Relaxed surfaces of GdMoN3 (C2/c)

Miller indices refer to the conventional cell with roughly a = 10.9 Å, b = 9.5 Å, c = 6.2 Å, beta = 110.3°. A slab's termination, or an adsorbate's site, needn't be the most stable one. Unless it was free, the lattice is the bulk crystal's, which may come from another functional.

A (110) slab (8 Gd, 8 Mo and 24 N atoms), relaxed in r2SCAN with the first 20 atoms held:
40
Lattice="6.1894 0 0 1.8084 6.9729 0 0 0 29.296" pbc="T T F"
N 0.41 0.553 12.013
Mo 5.44 5.384 11.986
N 3.778 4.387 12.051
N 6.873 4.182 12.273
Gd 4.642 1.987 12.5
N 5.439 6.857 13.085
Mo 2.345 4.195 13.272
N 2.685 2.584 13.891
Gd 1.547 0.569 14.033
N 5.653 1.567 14.642
N 2.344 5.406 14.654
Gd 6.45 6.404 15.263
N 5.313 4.389 15.405
Mo 5.652 2.778 16.024
N 2.559 0.116 16.211
Gd 3.356 4.986 16.796
N 1.125 2.791 17.023
N 4.22 2.586 17.245
Mo 2.558 1.589 17.31
N 7.588 6.42 17.283
N 3.663 1.081 7.824
Gd 4.564 6.054 8.391
N 3.496 3.994 8.454
Mo 3.825 2.308 9.064
N 2.676 6.614 9.324
N 5.519 2.246 10.057
Gd 1.863 4.598 10.109
N 5.834 5.781 10.299
Mo 0.791 1.132 10.379
N 2.437 2.175 10.39
N 5.561 4.798 18.906
Mo 7.207 5.841 18.917
N 2.164 1.192 18.997
Gd 6.135 2.374 19.187
N 2.479 4.727 19.239
N 5.322 0.359 19.972
Mo 4.173 4.665 20.232
N 4.502 2.979 20.842
Gd 3.434 0.918 20.905
N 4.335 5.891 21.472

A (110) slab (8 Gd, 8 Mo and 24 N atoms), relaxed in r2SCAN with the first 22 atoms held:
40
Lattice="6.1894 0 0 1.8084 6.9729 0 0 0 30.9654" pbc="T T F"
N 3.845 1.023 12
N 6.725 4.862 12.013
Gd 4.642 5.86 12.622
N 3.505 3.845 12.764
Mo 3.844 2.234 13.383
N 2.559 6.545 13.57
Gd 1.547 4.442 14.155
N 5.506 2.247 14.382
N 2.411 2.041 14.604
N 5.78 5.876 14.642
Mo 0.749 1.045 14.669
N 0.41 0.553 16.324
Mo 5.44 5.384 16.296
N 3.778 4.387 16.361
N 6.873 4.182 16.583
Gd 4.642 1.987 16.81
N 5.439 6.857 17.396
Mo 2.345 4.195 17.582
N 2.685 2.584 18.202
Gd 1.547 0.569 18.344
N 5.653 1.567 18.952
N 2.344 5.406 18.965
N 4.036 6.691 8.203
Mo 3.635 5.375 9.281
N 1.929 4.336 9.35
N 5.045 4.175 9.541
Gd 2.556 1.425 9.82
Mo 6.669 3.881 10.411
N 0.628 2.085 10.709
N 3.564 6.473 10.753
Gd 5.929 0.054 11.557
Gd 6.45 6.374 19.409
N 4.434 6.928 20.212
N 5.561 4.343 20.256
Mo 5.709 2.548 20.554
Gd 3.634 5.004 21.145
N 1.145 2.254 21.424
N 4.26 2.092 21.615
Mo 2.554 1.053 21.684
N 3.961 6.71 22.763

A (010) slab (12 Gd, 12 Mo and 36 N atoms), relaxed in r2SCAN:
60
Lattice="6.1894 0 0 -2.5726 10.2388 0 0 0 29.6978" pbc="T T F"
N -0.186 1.316 7.878
N 0.708 8.923 7.878
Gd 1.547 0 8.743
N -0.916 3.884 9.124
N 1.438 6.355 9.124
Mo 5.349 2.075 9.292
Mo 1.363 8.164 9.292
Gd 3.356 5.119 9.366
N 3.525 1.375 9.835
N 3.186 8.863 9.835
N 0.563 1.483 10.516
N -0.04 8.756 10.516
Gd 0.261 5.119 10.817
Mo 2.281 2.144 11.043
Mo -1.758 8.094 11.043
N 2.359 4.004 11.071
N 4.353 6.235 11.071
Gd 4.642 0 11.968
N -0.839 3.792 12.443
N 1.361 6.447 12.443
N 2.751 1.447 12.593
N 3.961 8.791 12.593
Gd 3.356 5.119 13.026
N 5.657 1.153 13.787
N 1.055 9.086 13.787
Gd 1.547 0 14.01
Mo -0.535 2.994 13.976
Mo 1.057 7.245 13.976
N 1.116 3.681 14.717
N -0.594 6.557 14.717
N 4.211 3.681 14.981
N 2.501 6.557 14.981
Gd 4.642 0 15.688
Mo 2.56 2.994 15.722
Mo 4.152 7.245 15.722
N 2.562 1.153 15.911
N -2.04 9.086 15.911
Gd 0.261 5.119 16.672
N -0.344 1.447 17.104
N 0.866 8.791 17.104
N 2.256 3.792 17.255
N 4.455 6.447 17.255
Gd 1.547 0 17.73
N -0.736 4.004 18.627
N 1.258 6.235 18.627
Mo 5.375 2.144 18.655
Mo 1.336 8.094 18.655
Gd 3.356 5.119 18.881
N 3.657 1.483 19.182
N 3.054 8.756 19.182
N 0.43 1.375 19.863
N 0.092 8.863 19.863
Gd 0.261 5.119 20.332
Mo 2.254 2.075 20.405
Mo -1.732 8.164 20.405
N 2.179 3.884 20.574
N 4.533 6.355 20.574
Gd 4.642 0 20.955
N 2.909 1.316 21.82
N 3.803 8.923 21.82

A (22-1) slab (16 Gd, 16 Mo and 48 N atoms), relaxed in r2SCAN with the first 36 atoms held:
80
Lattice="7.2036 0 0 -2.1268 12.4832 0 0 0 27.9723" pbc="T T F"
N 0.226 3.693 11.643
N 1.435 11.076 11.584
N 5.248 6.753 11.805
Gd 2.516 2.993 11.878
N 2.602 5.466 11.86
Mo 1.981 9.284 11.853
Gd 0.366 6.039 12.074
Mo 6.004 2.773 12.349
Mo 0.053 12.241 12.287
Gd -1.512 8.975 12.562
Mo 4.076 5.73 12.783
N 0.809 8.261 12.831
N 3.456 9.548 12.776
Gd 3.542 12.021 12.758
N -1.372 11.321 12.993
N 4.622 3.938 13.052
N 2.984 1 13.465
N 6.566 1.682 13.61
N 0.065 5.825 14.363
N 3.647 6.507 14.507
N 2.008 3.569 14.921
N -1.328 8.67 14.979
N 3.695 11.729 15.141
Mo 2.554 1.777 15.189
Gd 0.962 7.969 15.214
N 1.048 10.442 15.197
Gd -1.188 11.015 15.411
Mo 0.626 4.734 15.623
Mo 4.45 7.75 15.686
Gd 6.265 1.468 15.898
N 4.029 2.041 16.112
Gd 4.115 4.514 16.094
Mo 2.522 10.706 16.12
N 1.382 0.754 16.168
N 6.404 3.814 16.33
N 3.068 8.914 16.388
N 1.173 8.404 7.7
N 4.589 9.132 8.052
N 3.015 6.039 8.253
N 4.117 0.606 8.42
N -0.292 11.177 8.385
N 6.876 1.819 8.539
Mo 3.558 4.31 8.461
Gd 1.869 10.499 8.736
Gd 1.846 0.863 8.752
Mo 1.614 7.276 8.908
Mo 5.407 10.282 9.096
Mo 5.602 0.828 9.398
N 2.361 3.344 9.415
Gd 0.055 3.949 9.355
N 5.001 4.511 9.394
Gd 5.109 7.201 9.439
N 0.141 6.299 9.546
N 3.992 11.554 9.73
N 2.364 8.495 10.163
N -1.185 9.142 10.358
N 1.661 0.879 11.017
N 5.172 1.599 11.16
N 1.459 5.908 16.813
N 4.97 6.628 16.955
N -1.515 10.848 17.615
N 2.14 11.495 17.81
N 0.512 8.436 18.242
N 6.49 1.208 18.426
Gd 1.522 0.306 18.534
N 1.629 2.996 18.578
Gd 6.576 3.558 18.617
N 4.27 4.163 18.557
Mo 1.029 6.679 18.574
Mo -0.904 9.708 18.876
Mo 5.017 0.231 19.064
Gd 4.785 6.644 19.221
Gd 2.634 9.491 19.237
N -0.246 5.688 19.434
Mo 3.072 3.197 19.511
N 2.514 6.901 19.552
N 4.795 8.813 19.588
N 3.616 1.468 19.719
N -0.085 10.858 19.92
N 3.331 11.587 20.272

A (100) slab (12 Gd, 12 Mo and 36 N atoms), relaxed in r2SCAN:
60
Lattice="6.1894 0 0 0 9.4685 0 0 0 30.7382" pbc="T T F"
Gd 4.551 8.612 8.015
N 5.515 0.946 8.809
Gd 5.091 3.147 8.842
N 2.802 2.813 8.884
N 2.65 8.495 8.924
N 0.57 4.755 9.25
N 3.942 5.229 9.476
N 5.725 7.678 9.512
Mo 2.34 4.206 9.817
Mo 5.546 5.998 10.062
Mo 5.639 0.731 10.638
Mo 2.544 8.625 10.706
N 5.331 2.452 11.098
N 1.115 0.21 11.42
N 2.201 7.051 11.48
N 4.157 9.386 11.482
N 2.333 3.713 11.604
N 5.542 5.916 11.875
Gd 0.273 3.876 12.739
Gd 3.279 1.841 12.751
Gd 3.389 5.604 12.799
Gd 0.403 7.705 13.034
N 4.383 3.615 13.901
N 1.337 5.716 13.963
N 1.396 2.465 14.186
N 5.581 0.211 14.322
N 4.48 7.083 14.284
N 2.411 9.321 14.271
Mo 1.036 0.936 14.997
Mo 4.11 8.658 14.962
Mo 4.389 3.798 15.741
Mo 1.315 5.545 15.777
N 6.033 4.523 16.416
N 3.014 4.882 16.467
N 0.945 7.12 16.455
N 4.029 2.27 16.552
N 1.042 1.119 16.837
N 4.088 8.487 16.775
Gd 5.023 6.498 17.704
Gd 2.036 8.599 17.939
Gd 5.153 0.858 17.999
Gd 2.146 2.894 17.987
N 6.072 8.287 18.863
N 3.092 1.021 19.134
N 4.31 4.525 19.318
N 1.268 4.816 19.256
N 3.224 7.152 19.259
N 0.094 2.282 19.64
Mo 2.882 5.578 20.032
Mo 5.976 4.003 20.1
Mo 6.069 8.205 20.676
Mo 3.085 0.528 20.921
N 5.89 6.525 21.226
N 1.484 8.974 21.263
N 4.856 9.448 21.488
N 2.775 5.708 21.814
Gd 0.334 1.588 21.897
N 2.623 1.921 21.854
N 6.1 3.788 21.929
Gd 0.874 5.591 22.723
